Relaxed crystal structures

NaInGeO4 (Pnma), relaxed in r2SCAN:
{"group": "Pnma", "cell": {"a": 10.925, "b": 6.267, "c": 5.202}, "sites": [["Na", "4a", 0, 0, 0], ["In", "4c", 0.2762, 0.25, -0.005], ["Ge", "4c", 0.099, 0.25, 0.4484], ["O", "4c", 0.1091, 0.25, 0.7792], ["O", "4c", 0.4493, 0.25, 0.1724], ["O", "8d", 0.1762, 0.039, 0.284]]}

NaInH4 (Cmcm), relaxed in r2SCAN:
{"group": "Cmcm", "cell": {"a": 7.319, "b": 6.775, "c": 7.229}, "sites": [["Na", "4c", 0, 0.3689, 0.25], ["In", "4c", 0, 0.1472, 0.75], ["H", "8f", 0, 0.3087, 0.9423], ["H", "8g", 0.1954, -0.0056, 0.75]]}

MgInGaF6 (Pnma), relaxed in r2SCAN:
{"group": "Pnma", "cell": {"a": 7.248, "b": 7.268, "c": 10.199}, "sites": [["Mg", "4a", 0, 0, 0], ["Ga", "4c", 0.2599, 0.25, 0.2472], ["In", "4c", 0.1305, 0.25, 0.633], ["F", "4c", -0.0385, 0.25, 0.9287], ["F", "4c", 0.0114, 0.25, 0.3123], ["F", "8d", 0.2035, 0.0702, 0.1202], ["F", "8d", 0.8138, 0.061, 0.1347]]}

InAlF4 (C2/c), relaxed in r2SCAN:
{"group": "I2/a", "cell": {"a": 12.65, "b": 4.955, "c": 5.133, "beta": 90.94}, "sites": [["Al", "4a", 0, 0, 0], ["In", "4e", 0.25, 0.5099, 0], ["F", "8f", 0.1342, 0.1027, 0.0154], ["F", "8f", -0.031, 0.2231, 0.2735]]}

Cs2InAlF6 (Fm-3m), relaxed in HSEsol:
{"group": "Fm-3m", "cell": {"a": 8.944}, "sites": [["Al", "4a", 0, 0, 0], ["In", "4b", 0.5, 0.5, 0.5], ["Cs", "8c", 0.25, 0.25, 0.25], ["F", "24e", 0.2027, 0, 0]]}

TlZnInF6 (Pnma), relaxed in r2SCAN:
{"group": "Pnma", "cell": {"a": 7.507, "b": 7.523, "c": 10.289}, "sites": [["Zn", "4a", 0, 0, 0], ["In", "4c", 0.3077, 0.25, 0.2241], ["Tl", "4c", 0.086, 0.25, 0.6244], ["F", "4c", -0.0739, 0.25, 0.9633], ["F", "4c", 0.0771, 0.25, 0.3396], ["F", "8d", 0.2407, 0.0683, 0.0806], ["F", "8d", 0.8847, 0.0237, 0.1767]]}

ZnIn2F6 (Pnma), relaxed in HSEsol:
{"group": "Pnma", "cell": {"a": 7.64, "b": 7.515, "c": 10.462}, "sites": [["Zn", "4a", 0, 0, 0], ["In", "4c", 0.2934, 0.25, 0.2319], ["In", "4c", 0.139, 0.25, 0.629], ["F", "4c", -0.0671, 0.25, 0.9506], ["F", "4c", 0.0549, 0.25, 0.3297], ["F", "8d", 0.2223, 0.0643, 0.0966], ["F", "8d", 0.8623, 0.0341, 0.16]]}

InAlCl4 (Pnma), relaxed in HSEsol:
{"group": "Pnma", "cell": {"a": 10.583, "b": 7.001, "c": 9.452}, "sites": [["In", "4c", 0.2094, 0.25, 0.2299], ["Al", "4c", 0.0628, 0.25, 0.6841], ["Cl", "4c", -0.1023, 0.25, 0.5557], ["Cl", "4c", 0.2335, 0.25, 0.5629], ["Cl", "8d", 0.0629, 0.0025, 0.8178]]}

InAlCl4 (P212121), relaxed in r2SCAN:
{"group": "P2_12_12_1", "cell": {"a": 7.158, "b": 9.857, "c": 10.451}, "sites": [["In", "4a", 0.1805, 0.0381, 0.3316], ["Al", "4a", 0.2488, 0.4482, 0.4153], ["Cl", "4a", -0.0068, 0.0722, 0.0534], ["Cl", "4a", 0.0075, 0.4266, 0.899], ["Cl", "4a", 0.2032, 0.3405, 0.2386], ["Cl", "4a", 0.209, 0.6954, 0.0676]]}

InHfF5 (Cmcm), relaxed in HSEsol:
{"group": "Cmcm", "cell": {"a": 8.992, "b": 8.913, "c": 6.618}, "sites": [["Hf", "4c", 0, 0.0689, 0.25], ["In", "4c", 0, 0.5691, 0.25], ["F", "8f", 0, 0.877, 0.0591], ["F", "4c", 0, 0.2902, 0.25], ["F", "8g", 0.2178, 0.0524, 0.25]]}

InSnF5 (C2/c), relaxed in HSEsol:
{"group": "C2/c", "cell": {"a": 8.748, "b": 7.218, "c": 8.03, "beta": 109.75}, "sites": [["In", "4a", 0, 0, 0], ["Sn", "4e", 0, 0.4881, 0.25], ["F", "4e", 0, 0.9247, 0.25], ["F", "8f", 0.0453, 0.2746, 0.0912], ["F", "8f", 0.7595, 0.0591, 0.9203]]}

InSnF5 (P2/c), relaxed in r2SCAN:
{"group": "P2/c", "cell": {"a": 5.433, "b": 5.178, "c": 7.704, "beta": 93.37}, "sites": [["In", "2a", 0, 0, 0], ["Sn", "2f", 0.5, 0.4595, 0.25], ["F", "2e", 0, 0.8352, 0.25], ["F", "4g", 0.1955, 0.3136, 0.4149], ["F", "4g", 0.3304, 0.1762, 0.085]]}

TlInF4 (C2/c), relaxed in r2SCAN:
{"group": "I2/a", "cell": {"a": 13.104, "b": 5.344, "c": 5.804, "beta": 97.56}, "sites": [["In", "4a", 0, 0, 0], ["Tl", "4e", 0.25, 0.5219, 0], ["F", "8f", 0.1446, 0.1361, 0.0884], ["F", "8f", -0.0473, 0.1873, 0.2886]]}

InAlCl4 (P21/c), relaxed in r2SCAN:
{"group": "P2_1/n", "cell": {"a": 9.374, "b": 10.531, "c": 7.259, "beta": 87.81}, "sites": [["In", "4e", 0.2012, 0.1989, 0.3359], ["Al", "4e", 0.6881, 0.0548, 0.2509], ["Cl", "4e", 0.5713, -0.1163, 0.3094], ["Cl", "4e", 0.5508, 0.2172, 0.2231], ["Cl", "4e", 0.8074, 0.0403, -0.0076], ["Cl", "4e", 0.8303, 0.0844, 0.4718]]}
